Relaxed structures from a DFT study of an O vacancy near the interface of SiO2 on 4H-SiC(11-20)

They can include metastable forms and reference structures, such as a clean host or a free molecule. Learned potentials proposed many of the starting structures, and made any amorphous part.

A periodic cell (C160H8O113Si212, charge +1, net moment 1 μB), relaxed in HSE06:
493
Lattice="10.6618 10.0772 0 -10.6618 10.0772 0 0.455 0.5969 26.1351" pbc="T T T"
C -2.521 12.169 0.541
C 8.11 12.184 0.534
C -6.05 7.077 0.626
C 4.512 7.08 0.639
C -4.186 9.537 0.628
C 6.414 9.515 0.615
Si -7.844 10.225 0.624
Si 2.797 10.256 0.65
C -7.819 12.145 0.591
C 2.837 12.164 0.6
Si 4.569 5.188 0.724
Si 6.321 7.616 0.659
C -9.568 9.509 0.75
Si -2.46 10.26 0.734
Si 8.119 10.273 0.728
Si 4.586 15.265 0.72
C -0.599 17.294 0.745
Si 1.042 2.616 0.776
C 0.963 4.509 0.8
C -4.293 4.635 0.819
C -0.683 7.143 0.79
Si -4.296 7.672 0.784
Si 1.064 7.763 0.797
Si 1.026 12.686 0.773
Si -4.312 12.787 0.779
Si 6.346 12.807 0.774
C 0.932 14.589 0.779
C -4.324 14.662 0.825
Si -0.738 15.425 0.796
Si -0.702 5.278 0.879
Si 1.188 17.744 0.893
C 1.122 9.58 0.956
Si 0.136 0.161 2.226
Si -1.636 2.7 2.162
C 3.686 4.562 2.246
C 7.262 7.105 2.215
Si 3.688 7.723 2.233
C -6.963 9.612 2.19
C 3.688 9.625 2.208
C 9.021 9.653 2.236
Si -5.192 10.241 2.182
Si 5.459 10.225 2.168
Si 3.706 12.748 2.195
Si -6.958 12.751 2.192
Si -1.632 12.808 2.16
C 3.703 14.635 2.239
Si -1.615 17.843 2.234
C 0.129 2.047 2.266
C -1.636 4.589 2.314
Si 1.916 5.187 2.289
C -3.383 7.11 2.292
C 1.922 7.078 2.3
Si -6.922 7.713 2.253
Si -1.612 7.77 2.317
C -1.629 9.651 2.283
Si 0.133 10.271 2.321
C -5.189 12.12 2.268
C 0.125 12.142 2.283
C 5.474 12.124 2.256
C -1.634 14.697 2.277
Si 1.918 15.23 2.288
Si -3.413 15.299 2.315
Si -3.4 5.225 2.351
C 2.006 17.103 2.368
C -4.299 9.62 3.743
C 6.361 9.616 3.728
Si -7.85 10.243 3.749
C -7.859 12.136 3.739
C 2.802 12.142 3.745
C -2.524 12.168 3.734
C 8.137 12.153 3.731
Si 1.023 2.68 3.797
C -4.31 4.568 3.826
C 1.028 4.568 3.82
Si -0.74 5.204 3.842
Si 4.579 5.204 3.786
C -6.043 7.1 3.781
C -0.737 7.106 3.82
C 4.593 7.103 3.759
Si -4.285 7.74 3.818
Si 1.041 7.728 3.824
Si 6.37 7.73 3.759
C -9.622 9.605 3.76
C 1.034 9.615 3.831
Si 2.809 10.247 3.766
Si -2.531 10.278 3.794
Si 8.132 10.262 3.769
Si -4.305 12.765 3.796
Si 1.021 12.764 3.811
Si 6.358 12.753 3.793
C 1.026 14.643 3.822
C -4.311 14.653 3.818
Si -0.746 15.291 3.813
Si 4.582 15.277 3.793
C -0.739 17.191 3.78
Si 1.046 17.793 3.823
Si 0.141 0.166 5.308
C 0.135 2.059 5.323
Si -1.639 2.687 5.302
C -1.64 4.575 5.348
C 3.693 4.574 5.318
Si 1.922 5.204 5.346
C -3.401 7.103 5.336
C 1.929 7.098 5.342
C 7.253 7.106 5.302
Si -6.962 7.726 5.316
Si -1.632 7.736 5.348
Si 3.703 7.726 5.308
C -6.969 9.614 5.293
C -1.644 9.626 5.324
C 3.696 9.615 5.301
C 9.022 9.622 5.301
Si 5.47 10.242 5.291
Si -5.197 10.25 5.3
C -5.195 12.14 5.321
C 0.132 12.14 5.337
C 5.467 12.136 5.318
Si -6.972 12.762 5.297
Si -1.64 12.775 5.305
Si 3.69 12.761 5.3
C -1.639 14.66 5.334
C 3.692 14.651 5.321
Si -3.416 15.288 5.34
Si 1.918 15.282 5.345
C 1.927 17.177 5.348
Si -1.634 17.809 5.316
Si -3.414 5.206 5.355
Si 0.137 10.25 5.351
C -6.073 7.101 6.843
C 4.59 7.101 6.838
Si 6.363 7.728 6.842
C -9.637 9.617 6.847
C -4.309 9.617 6.839
C 6.357 9.616 6.831
Si -7.862 10.246 6.838
Si 2.804 10.246 6.846
Si 8.133 10.248 6.843
C -7.863 12.14 6.831
C -2.534 12.146 6.843
C 2.798 12.14 6.835
C 8.13 12.141 6.839
Si 1.022 2.686 6.865
C -4.306 4.574 6.872
C 1.028 4.575 6.873
Si -0.745 5.209 6.876
Si 4.584 5.207 6.856
C -0.739 7.105 6.868
Si -4.301 7.729 6.862
Si 1.036 7.728 6.874
C 1.027 9.616 6.874
Si -2.534 10.253 6.858
Si -4.309 12.767 6.862
Si 1.022 12.767 6.873
Si 6.353 12.761 6.86
C -4.304 14.655 6.867
C 1.027 14.654 6.873
Si -0.748 15.289 6.866
Si 4.582 15.283 6.86
C -0.745 17.184 6.85
Si 1.031 17.805 6.87
C 0.129 2.066 8.402
Si -1.646 2.689 8.388
C -1.638 4.578 8.397
C 3.694 4.575 8.388
Si -3.412 5.208 8.404
Si 1.921 5.207 8.407
C -3.406 7.103 8.387
C 1.926 7.102 8.398
C 7.254 7.105 8.376
Si -6.966 7.726 8.377
Si -1.633 7.731 8.399
Si 3.701 7.725 8.376
C -6.976 9.614 8.374
C -1.645 9.62 8.389
C 3.69 9.613 8.379
C 9.018 9.619 8.378
Si -5.202 10.248 8.382
Si 5.464 10.245 8.378
Si 0.132 10.25 8.406
C -5.202 12.142 8.393
C 0.128 12.144 8.409
C 5.461 12.14 8.392
Si -6.978 12.764 8.375
Si -1.646 12.769 8.39
Si 3.684 12.763 8.378
C -1.638 14.657 8.392
C 3.692 14.652 8.39
Si -3.412 15.287 8.398
Si 1.918 15.286 8.407
C 1.922 17.181 8.396
Si -1.634 17.807 8.386
Si 0.131 20.327 8.389
Si 1.014 2.69 9.949
C -4.301 4.576 9.934
C 1.032 4.578 9.941
Si -0.742 5.21 9.927
Si 4.588 5.205 9.925
C -6.068 7.098 9.895
C -0.734 7.104 9.924
C 4.596 7.098 9.896
Si -4.294 7.729 9.917
Si 1.036 7.73 9.933
Si 6.369 7.728 9.912
C -9.648 9.623 9.926
C -4.315 9.619 9.916
C 1.016 9.622 9.938
C 6.349 9.618 9.914
Si -7.871 10.244 9.914
Si -2.539 10.249 9.923
Si 2.794 10.243 9.919
Si 8.124 10.248 9.915
C -7.874 12.136 9.898
C -2.542 12.144 9.924
C 2.788 12.135 9.901
C 8.12 12.143 9.921
Si -4.317 12.766 9.938
Si 6.345 12.764 9.938
C -4.3 14.655 9.931
C 1.03 14.655 9.941
Si -0.743 15.288 9.922
Si 4.586 15.282 9.926
C -0.737 17.182 9.916
Si 1.033 17.808 9.929
Si 1.015 12.768 9.954
C -3.379 7.105 11.438
C 7.282 7.106 11.436
Si -6.958 7.715 11.422
Si 3.707 7.714 11.426
C -6.984 9.605 11.447
C 9.007 9.623 11.447
Si -5.221 10.254 11.45
Si -6.994 12.759 11.43
Si 3.668 12.758 11.432
C 0.11 2.082 11.505
Si -1.66 2.692 11.46
C -1.627 4.58 11.454
C 3.697 4.564 11.456
Si -3.404 5.208 11.464
Si 1.932 5.211 11.476
C 1.933 7.105 11.457
Si -1.609 7.737 11.46
C -1.654 9.623 11.453
C 3.68 9.604 11.452
Si 0.121 10.26 11.476
Si 5.443 10.252 11.451
C -5.218 12.145 11.475
C 5.444 12.144 11.476
C 0.111 12.159 11.511
Si -1.659 12.77 11.462
C 3.696 14.64 11.456
C -1.627 14.657 11.451
Si -3.404 15.286 11.462
Si 1.93 15.288 11.475
C 1.93 17.182 11.453
Si -1.61 17.814 11.454
Si 0.119 20.338 11.467
C -6.011 7.037 12.886
C 4.653 7.037 12.893
Si -4.279 7.742 12.944
Si 6.385 7.742 12.947
C -7.93 12.114 12.903
C 2.733 12.113 12.907
C -4.285 4.571 13.014
C 1.08 4.624 13.044
Si -0.712 5.233 12.967
Si 4.598 5.16 13
C -0.706 7.115 12.999
Si 1.075 7.746 13.008
C -4.359 9.632 12.978
C 1 9.622 13.007
C 6.305 9.632 12.981
Si -7.9 10.235 12.979
Si -2.58 10.229 12.983
Si 2.766 10.233 12.986
Si 8.083 10.229 12.979
C -2.579 12.126 12.991
C 8.083 12.126 12.989
Si -4.333 12.766 13.031
Si 6.329 12.765 13.033
C -4.283 14.649 13.013
C 1.08 14.7 13.043
Si 4.597 15.237 12.998
Si -0.712 15.31 12.964
C -0.707 17.192 12.993
Si 1.072 17.823 13.001
C 0.997 19.7 12.998
Si 1.015 2.726 13.055
Si 1.016 12.802 13.061
Si -1.685 2.734 14.436
Si -6.809 7.687 14.378
Si 3.861 7.686 14.389
Si -7.095 12.675 14.424
Si 3.568 12.675 14.427
Si -1.685 12.811 14.438
C -1.629 4.614 14.472
Si -3.381 5.304 14.491
C -3.403 7.164 14.489
C 2.079 7.211 14.525
C 7.262 7.163 14.493
Si -1.643 7.705 14.52
C -6.952 9.528 14.472
C 3.715 9.528 14.48
C -1.677 9.56 14.461
C 8.987 9.559 14.456
Si 0.033 10.22 14.505
Si 10.694 10.222 14.498
C -1.627 14.69 14.471
Si -3.378 15.381 14.49
C 2.073 17.288 14.517
Si -1.64 17.781 14.517
C 0.06 2.043 14.583
C 3.723 4.5 14.58
Si 1.992 5.331 14.59
Si -5.223 10.227 14.562
Si 5.445 10.226 14.571
C -5.308 12.123 14.554
C 0.06 12.118 14.59
C 5.356 12.123 14.56
C 3.722 14.578 14.578
Si 1.991 15.408 14.587
H -2.17 9.937 15.365
H 8.494 9.936 15.36
H -7.788 12.162 15.622
H 2.874 12.166 15.626
O -5.914 7.27 15.712
O 4.76 7.272 15.725
O 0.958 5.069 15.815
O -0.969 6.927 15.844
O -7.607 9.482 15.779
O -4.47 9.472 15.814
O 3.056 9.485 15.786
O 6.201 9.47 15.822
O -5.188 12.771 15.85
O -4.236 15.09 15.85
O 0.961 15.141 15.814
O -0.962 17.002 15.839
O 0.559 19.548 15.847
O -4.239 5.017 15.85
Si -0.647 5.321 15.903
Si -4.383 7.827 15.944
Si 1.784 8.415 15.949
O 0.559 9.467 15.854
O 5.472 12.776 15.854
Si -0.644 15.396 15.903
Si 1.781 18.491 15.941
O 0.341 2.443 15.967
Si 6.295 7.826 15.962
O -2.204 12.422 15.962
O 8.462 12.421 15.961
O 0.336 12.514 15.977
Si -5.675 14.356 15.977
Si 4.982 14.362 15.978
Si -0.964 2.817 16.928
Si -0.971 12.892 16.933
O -1.055 4.433 17.207
O -1.053 14.509 17.208
O 1.662 7.627 17.344
O 1.653 17.694 17.327
O 4.354 4.586 17.418
O -3.76 7.498 17.405
O 6.936 7.496 17.42
O 4.339 14.678 17.414
O -0.947 2.086 18.333
O -0.969 12.158 18.339
Si 1.703 7.796 18.942
Si -3.564 8.12 18.89
Si 7.149 8.124 18.909
Si 1.699 17.851 18.926
O -2.108 8.836 18.987
O 8.585 8.881 18.98
Si -6.122 14.336 18.977
Si 4.506 14.344 18.974
O 5.832 9.041 19.135
O -4.857 9.07 19.135
O -7.389 8.005 19.224
O 3.274 8.039 19.246
O 0.583 8.907 19.339
O -6.585 12.837 19.276
O 3.924 12.892 19.278
O 0.604 18.971 19.341
O -4.569 14.449 19.38
O 6.068 14.354 19.354
O -7.037 10.403 19.636
O 3.709 10.436 19.615
O 1.366 6.479 19.828
Si -6.305 9.011 19.849
O 1.354 16.518 19.79
Si -1.333 2.117 19.894
O 3.67 5.256 19.874
Si 4.39 9.023 19.853
Si -1.369 12.187 19.898
O 3.709 15.39 19.886
Si -0.871 9.193 19.982
Si -0.842 19.285 19.995
O -3.583 7.046 20.087
O 7.187 7.09 20.144
O 7.774 12.527 20.112
O -2.915 12.559 20.115
O 1.738 2.077 20.24
Si -7.351 11.825 20.24
Si 3.274 11.812 20.249
O 1.68 12.03 20.277
O -1.044 10.719 20.442
O 9.699 10.743 20.443
Si 6.856 13.738 20.621
Si -3.793 13.798 20.64
O -0.504 3.201 20.75
Si 2.429 5.712 20.788
O -0.52 13.248 20.762
Si 2.415 15.771 20.766
Si 0.986 3.009 21.318
O -2.979 4.862 21.303
Si 0.97 13.037 21.318
O -2.927 14.958 21.332
O -0.959 8.386 21.384
O -6.096 8.633 21.408
O 4.59 8.665 21.413
O 1.717 14.463 21.389
O -0.946 18.502 21.396
O 1.687 4.452 21.453
Si -3.62 6.318 21.519
Si -3.492 16.443 21.585
O 5.827 13.262 21.746
O -6.917 11.854 21.794
O 3.708 11.857 21.804
O -4.834 13.327 21.762
O 3.018 6.626 21.993
O 2.929 16.706 21.995
O -5.128 6.289 22.105
O 5.654 6.382 22.168
Si -6.327 7.348 22.358
Si 4.399 7.383 22.375
O -2.752 7.045 22.668
Si -5.651 12.297 22.666
Si 4.993 12.262 22.67
O -2.555 17.088 22.732
O 1.04 2.301 22.787
Si -1.763 8.304 22.755
O 1.015 12.369 22.803
Si -1.675 18.435 22.824
O -4.738 11.022 23.007
O 5.878 10.975 23.016
O -2.638 9.586 23.18
O 7.988 9.576 23.159
O -6.268 7.864 23.892
O 4.37 7.908 23.902
Si 7.176 10.727 23.94
Si -3.456 10.756 23.933
O 8.055 12.095 23.946
O -0.74 8.005 23.996
O -2.523 12.073 23.991
O -6.122 12.975 24.042
O 4.544 12.979 24.038
O -0.53 18.358 23.973
O -0.609 3.73 24.055
O -0.583 13.843 24.113
Si 0.881 3.114 24.17
Si 0.884 13.183 24.185
O 2.232 4.015 24.365
O 2.236 14.083 24.372
O -3.012 4.568 24.456
O -3.048 14.609 24.467
Si -1.993 3.262 24.761
Si -1.982 13.374 24.791
Si 3.649 3.658 25.132
Si 3.656 13.734 25.136
Si -6.684 8.35 25.362
Si 3.915 8.376 25.364
O -4.122 10.414 25.397
O 6.477 10.48 25.407
Si -0.351 19.05 25.413
O 4.321 5.084 25.544
O 7.43 7.397 25.474
Si -1.164 8.353 25.496
O -6.766 9.982 25.484
O 3.841 10.013 25.499
O 9.162 10.11 25.544
O 4.345 15.161 25.542
Si -2.893 15.859 25.522
O 0.983 20.015 25.541
O 0.779 2.44 25.644
Si -2.789 5.733 25.558
O -2.817 7.543 25.615
O 2.37 7.865 25.617
O -1.346 9.96 25.626
O 0.815 12.44 25.633
O -1.196 5.582 25.722
H -4.62 12.927 25.749
H 6.028 13.011 25.731
O -1.286 15.727 25.7
O 2.508 17.811 25.725
H 1.901 5.528 26.05
H 1.908 15.585 26.042

A periodic cell (C160H8O113Si212), relaxed in HSE06:
493
Lattice="10.6618 10.0772 0 -10.6618 10.0772 0 0.455 0.5969 26.1351" pbc="T T T"
C 8.097 12.187 0.542
C -4.191 9.513 0.597
C 6.393 9.519 0.603
Si -7.864 10.23 0.639
Si 2.656 10.188 0.568
C -7.841 12.149 0.598
C 2.781 12.125 0.58
C -2.567 12.223 0.555
Si 4.558 5.184 0.734
C -6.106 7.075 0.673
C 4.524 7.072 0.658
Si -4.307 7.613 0.671
Si 6.321 7.621 0.665
C 0.912 9.451 0.656
Si 8.101 10.282 0.725
Si 0.993 12.698 0.748
Si 4.567 15.26 0.737
C -0.614 17.296 0.749
Si 1.018 2.632 0.778
C 0.925 4.527 0.791
C -4.331 4.59 0.834
Si -0.753 5.347 0.803
C -0.62 7.205 0.786
C -9.587 9.511 0.759
Si -2.516 10.329 0.758
Si -4.339 12.813 0.787
Si 6.322 12.797 0.778
C 0.915 14.598 0.779
C -4.341 14.68 0.837
Si -0.751 15.429 0.803
Si 1.156 7.653 0.923
Si 1.173 17.744 0.898
Si -1.65 2.721 2.148
Si 5.403 10.218 2.137
Si 0.118 0.166 2.229
C -3.399 7.099 2.237
C 7.26 7.106 2.221
C -6.981 9.61 2.2
C 3.611 9.608 2.157
C 9.004 9.653 2.234
Si -5.199 10.217 2.163
Si 0.109 10.202 2.206
C 0.108 12.102 2.244
Si -6.97 12.737 2.195
Si 3.672 12.723 2.177
Si -1.648 12.805 2.155
C 3.671 14.613 2.244
Si -1.623 17.845 2.238
C 0.112 2.049 2.267
C 3.675 4.544 2.251
C -1.644 4.611 2.283
Si -3.42 5.216 2.323
Si 1.902 5.152 2.299
Si -6.944 7.704 2.258
Si 3.704 7.711 2.251
Si -1.628 7.764 2.262
C -1.668 9.651 2.273
C -5.204 12.107 2.266
C 5.44 12.104 2.255
C -1.642 14.696 2.285
Si 1.9 15.226 2.289
Si -3.42 15.301 2.321
C 1.98 7.023 2.389
C 1.98 17.099 2.377
C -4.313 9.609 3.736
C 6.33 9.613 3.708
Si 2.778 10.231 3.736
C -7.875 12.129 3.745
C 2.78 12.124 3.737
C -2.536 12.161 3.733
C 8.119 12.158 3.723
Si 1.005 2.672 3.799
C -4.324 4.562 3.82
C 1.008 4.554 3.826
Si -0.76 5.205 3.817
Si 4.57 5.196 3.786
C -6.057 7.089 3.782
C -0.756 7.105 3.803
C 4.604 7.096 3.773
Si -4.291 7.724 3.775
Si 1.025 7.712 3.836
Si 6.369 7.73 3.763
C -9.638 9.602 3.764
C 1.008 9.598 3.766
Si -7.862 10.237 3.752
Si -2.545 10.266 3.786
Si 8.108 10.266 3.756
Si 1.001 12.739 3.783
Si 6.335 12.748 3.781
Si -4.317 12.755 3.791
C -4.321 14.645 3.821
C 1.006 14.625 3.817
Si -0.757 15.287 3.815
Si 4.566 15.264 3.785
C -0.752 17.188 3.786
Si 1.031 17.789 3.825
Si 0.125 0.162 5.306
C 0.119 2.051 5.327
Si -1.655 2.685 5.293
C -1.652 4.572 5.336
C 3.681 4.568 5.32
Si -3.428 5.2 5.34
Si 1.907 5.197 5.343
C -3.415 7.096 5.317
C 7.247 7.101 5.306
Si -6.969 7.715 5.312
Si -1.646 7.726 5.329
Si 3.693 7.718 5.306
C -6.98 9.605 5.296
C -1.658 9.617 5.316
C 3.676 9.607 5.282
C 9.002 9.62 5.295
Si -5.207 10.238 5.29
Si 0.122 10.238 5.308
Si 5.45 10.238 5.276
C -5.206 12.131 5.32
C 0.119 12.128 5.322
C 5.452 12.129 5.314
Si -6.984 12.755 5.295
Si -1.652 12.766 5.297
Si 3.673 12.751 5.288
C 3.679 14.641 5.319
C -1.65 14.654 5.336
Si -3.425 15.282 5.339
Si 1.906 15.27 5.337
C 1.916 17.167 5.349
Si -1.644 17.807 5.316
C 1.917 7.091 5.353
C -6.082 7.094 6.844
C 4.582 7.096 6.838
Si -4.309 7.722 6.847
Si 6.355 7.724 6.839
C -9.648 9.61 6.848
C -4.317 9.611 6.835
C 1.014 9.611 6.848
C 6.343 9.612 6.823
Si -7.87 10.239 6.837
Si -2.542 10.246 6.849
Si 2.791 10.239 6.829
Si 8.12 10.245 6.836
C -7.873 12.134 6.834
C -2.542 12.14 6.84
C 2.788 12.133 6.83
C 8.118 12.138 6.836
Si 1.011 2.68 6.863
C -4.316 4.569 6.868
C 1.017 4.568 6.873
Si -0.757 5.203 6.863
Si 4.575 5.202 6.854
C -0.751 7.099 6.859
Si 1.024 7.722 6.871
Si -4.318 12.76 6.857
Si 1.011 12.757 6.858
Si 6.341 12.757 6.852
C -4.313 14.649 6.867
C 1.017 14.646 6.871
Si -0.756 15.283 6.862
Si 4.573 15.276 6.854
C -0.752 17.18 6.851
Si 1.024 17.799 6.869
C 0.121 2.06 8.404
Si -1.654 2.685 8.382
C -1.645 4.573 8.391
C 3.687 4.57 8.388
Si -3.42 5.204 8.395
Si 1.912 5.203 8.402
C -3.415 7.099 8.381
C 1.918 7.099 8.398
C 7.249 7.101 8.375
Si -6.97 7.72 8.377
Si -1.641 7.726 8.389
Si 3.693 7.721 8.371
C -6.982 9.609 8.376
C -1.652 9.615 8.383
C 3.68 9.61 8.368
C 9.009 9.615 8.375
Si -5.207 10.242 8.377
Si 0.124 10.246 8.387
Si 5.455 10.242 8.369
C -5.208 12.137 8.393
C 0.122 12.139 8.402
C 5.453 12.136 8.389
Si -6.985 12.758 8.374
Si -1.653 12.764 8.383
Si 3.676 12.758 8.37
C 3.686 14.647 8.39
C -1.643 14.653 8.391
Si -3.418 15.283 8.394
Si 1.912 15.28 8.402
C 1.917 17.176 8.399
Si -1.639 17.803 8.384
Si 0.124 20.322 8.388
Si 1.01 2.686 9.948
C -4.304 4.573 9.932
C 1.027 4.573 9.94
Si -0.747 5.206 9.918
Si 4.583 5.201 9.921
C -6.072 7.095 9.902
C -0.74 7.101 9.918
C 4.592 7.095 9.893
Si -4.298 7.725 9.915
Si 1.031 7.727 9.928
Si 6.365 7.725 9.908
C -9.651 9.619 9.928
C -4.319 9.615 9.916
C 1.011 9.619 9.926
C 6.344 9.615 9.908
Si -7.873 10.239 9.916
Si -2.542 10.246 9.916
Si 2.788 10.24 9.909
Si 8.12 10.245 9.912
C -7.878 12.132 9.901
C -2.546 12.141 9.921
C 2.784 12.133 9.899
C 8.116 12.139 9.919
Si -4.321 12.762 9.935
Si 1.011 12.764 9.946
Si 6.341 12.762 9.931
C -4.303 14.651 9.931
C 1.028 14.652 9.942
Si -0.746 15.285 9.919
Si 4.583 15.278 9.925
C -0.739 17.18 9.916
Si 1.032 17.804 9.931
C -1.628 4.577 11.45
C -3.381 7.104 11.441
C 7.283 7.104 11.435
Si -6.955 7.711 11.432
Si 3.705 7.712 11.42
C -1.656 9.621 11.448
C 3.677 9.602 11.445
C 9.007 9.621 11.446
Si 5.441 10.251 11.444
Si -6.996 12.755 11.43
Si 3.667 12.756 11.429
C 0.109 2.078 11.508
Si -1.661 2.689 11.456
C 3.696 4.561 11.455
Si -3.405 5.207 11.46
Si 1.93 5.208 11.471
C 1.931 7.103 11.453
Si -1.611 7.734 11.454
C -6.984 9.601 11.453
Si -5.221 10.25 11.452
Si 0.119 10.258 11.467
C -5.22 12.142 11.476
C 5.442 12.143 11.473
C 0.109 12.158 11.506
Si -1.661 12.768 11.456
C 3.697 14.639 11.46
C -1.627 14.656 11.45
Si -3.404 15.284 11.459
Si 1.931 15.286 11.475
C 1.932 17.18 11.461
Si -1.609 17.812 11.453
Si 0.121 20.334 11.47
C -6.007 7.036 12.905
C 4.653 7.036 12.888
Si 6.385 7.741 12.944
C -7.928 12.111 12.909
C 2.733 12.113 12.907
C -4.281 4.571 13.014
C 1.083 4.621 13.042
Si -0.708 5.231 12.959
Si 4.599 5.159 12.996
C -0.703 7.114 12.992
Si -4.274 7.741 12.955
Si 1.077 7.745 13.002
C -4.356 9.631 12.984
C 1 9.621 12.999
C 6.305 9.63 12.974
Si -7.892 10.231 12.988
Si -2.577 10.228 12.979
Si 2.765 10.233 12.978
Si 8.084 10.227 12.976
C -2.579 12.125 12.984
C 8.083 12.124 12.986
Si -4.333 12.765 13.03
Si 6.33 12.764 13.027
C -4.282 14.649 13.011
C 1.084 14.701 13.047
Si 4.6 15.236 13.004
Si -0.709 15.311 12.962
C -0.702 17.193 12.996
Si 1.081 17.822 13.014
C 1.002 19.697 13.005
Si 1.016 2.723 13.058
Si 1.016 12.803 13.056
Si -1.684 2.734 14.43
Si -6.785 7.686 14.411
Si 3.861 7.686 14.383
Si -7.091 12.675 14.428
Si 3.57 12.674 14.428
Si -1.685 12.813 14.426
C -1.62 4.614 14.465
Si -3.368 5.306 14.487
C -3.391 7.167 14.502
C 2.079 7.211 14.521
C 7.262 7.167 14.494
Si -1.632 7.704 14.514
C -6.94 9.528 14.488
C 3.715 9.527 14.472
C -1.67 9.56 14.456
C 8.988 9.56 14.457
Si 0.037 10.222 14.499
Si 10.698 10.219 14.504
C -1.624 14.693 14.466
Si -3.375 15.384 14.485
C 2.088 17.289 14.54
Si -1.639 17.782 14.516
C 0.059 2.04 14.587
C 3.728 4.501 14.579
Si 1.996 5.33 14.587
Si -5.21 10.226 14.576
Si 5.444 10.226 14.559
C -5.303 12.123 14.559
C 0.059 12.12 14.583
C 5.357 12.121 14.551
C 3.73 14.577 14.591
Si 1.997 15.409 14.597
H -2.162 9.935 15.36
H 8.494 9.937 15.359
H -7.784 12.168 15.628
H 2.88 12.161 15.627
O -5.874 7.285 15.749
O 4.76 7.276 15.72
O -4.216 5.01 15.849
O 0.967 5.061 15.814
O -0.949 6.926 15.834
O -7.6 9.49 15.793
O -4.446 9.481 15.83
O 0.564 9.469 15.848
O 3.059 9.486 15.778
O 6.199 9.478 15.814
O 5.488 12.767 15.846
O -4.227 15.093 15.847
O 0.961 15.144 15.82
O -0.962 17.005 15.84
Si -0.638 5.319 15.897
Si 1.788 8.415 15.946
O -2.212 12.425 15.946
O -5.184 12.776 15.853
Si -0.645 15.398 15.9
O 0.563 19.543 15.853
O 0.33 2.439 15.975
Si -4.334 7.838 15.99
Si 6.292 7.835 15.962
O 8.452 12.427 15.951
O 0.329 12.521 15.969
Si -5.668 14.363 15.976
Si 5.008 14.353 15.981
Si 1.792 18.497 15.965
Si -0.981 2.819 16.927
Si -0.983 12.897 16.921
O -1.057 4.437 17.201
O -1.063 14.513 17.201
O 1.672 7.626 17.338
O 4.375 4.61 17.417
O -3.644 7.539 17.443
O 6.917 7.526 17.43
O 4.42 14.667 17.436
O 1.688 17.732 17.374
O -0.995 2.091 18.332
O -0.996 12.163 18.321
Si 1.767 7.8 18.937
Si 7.152 8.152 18.919
Si -3.4 8.143 18.951
O -1.973 8.922 19.043
O 8.606 8.876 18.981
Si -6.099 14.371 18.98
Si 4.615 14.367 19
Si 1.749 17.943 18.972
O 3.345 8.047 19.189
O -7.336 8.116 19.249
O -4.737 9.026 19.18
O 5.862 9.105 19.174
O 4.205 12.85 19.297
O -6.76 12.963 19.308
O -4.534 14.33 19.345
O 0.626 19.055 19.349
O 0.694 8.933 19.368
O 6.149 14.553 19.453
O -6.798 10.5 19.596
O 3.661 10.434 19.671
O 1.438 6.47 19.81
O 3.683 15.348 19.845
Si -1.349 2.161 19.903
O 3.818 5.389 19.877
Si 4.405 9.044 19.869
Si -6.191 9.06 19.87
Si -1.302 12.236 19.899
O 1.431 16.648 19.894
Si -0.834 19.324 20.001
O 7.169 7.092 20.131
Si -0.732 9.266 20.055
O -3.302 7.129 20.201
Si 3.374 11.874 20.248
O 1.81 12.248 20.211
O -2.852 12.531 20.194
O 7.783 12.645 20.16
O 1.724 1.894 20.299
Si -7.335 11.826 20.261
O -0.86 10.811 20.463
O 9.632 10.774 20.453
O -0.442 3.221 20.707
O -0.447 13.363 20.669
Si -3.77 13.766 20.654
Si 6.921 13.885 20.713
Si 2.507 5.699 20.763
Si 2.498 15.836 20.81
Si 1.027 2.957 21.298
O 1.828 4.358 21.331
Si 1.023 13.158 21.286
O -2.928 14.963 21.31
O -2.834 4.933 21.416
O 4.58 8.647 21.424
O -6.023 8.709 21.435
O -0.915 18.53 21.396
O -0.757 8.544 21.495
O 1.721 14.596 21.471
Si -3.489 16.446 21.575
Si -3.299 6.453 21.673
O -6.904 11.853 21.814
O 3.773 11.924 21.805
O -4.83 13.324 21.767
O 5.865 13.406 21.817
O 3.021 6.595 22.015
O 3.175 16.688 22.008
O 5.666 6.375 22.173
O -4.815 6.519 22.252
Si -6.145 7.427 22.408
Si 4.402 7.361 22.386
Si -5.628 12.282 22.683
Si 5.046 12.339 22.687
O 1.009 12.442 22.75
O -2.538 17.1 22.703
O 1.02 2.325 22.795
O -2.296 7.075 22.793
Si -1.663 18.448 22.817
Si -1.455 8.464 22.945
O -4.7 11.011 22.992
O 5.936 11.045 22.988
O 7.995 9.585 23.145
O -2.554 9.611 23.232
O -6.233 7.928 23.932
O 4.374 7.866 23.915
Si 7.207 10.748 23.938
Si -3.417 10.771 23.94
O -2.554 12.139 23.96
O 8.105 12.098 23.967
O -0.531 18.361 23.976
O -0.614 3.775 24.075
O -0.286 8.544 24.099
O -6.114 12.961 24.054
O 4.54 12.987 24.062
Si 0.86 13.249 24.142
O -0.616 13.894 24.068
Si 0.865 3.139 24.177
O 2.229 14.117 24.347
O 2.236 4.015 24.358
O -3.066 4.552 24.462
O -3.075 14.648 24.462
Si -2.006 3.305 24.779
Si -2.002 13.414 24.783
Si 3.647 3.651 25.136
Si 3.627 13.736 25.14
Si 3.927 8.329 25.381
Si -6.693 8.357 25.402
O -4.125 10.477 25.39
O 6.47 10.464 25.383
Si -0.364 19.052 25.419
O 4.319 5.079 25.549
Si -2.893 5.783 25.53
O -3.215 7.399 25.481
O 7.427 7.412 25.474
O -6.776 9.993 25.508
O 3.811 9.963 25.46
O 9.137 10.099 25.547
Si -2.911 15.874 25.533
O 0.768 2.449 25.643
Si -0.131 9.172 25.614
O -1.275 10.308 25.603
O 0.767 12.512 25.587
O 4.31 15.155 25.563
O 0.96 20.027 25.553
O -1.286 5.634 25.7
O 2.424 7.747 25.704
H 6.013 12.96 25.743
O -1.305 15.727 25.712
O 2.48 17.827 25.717
H -4.647 12.967 25.753
H 1.894 15.597 26.044
H 1.903 5.521 26.054
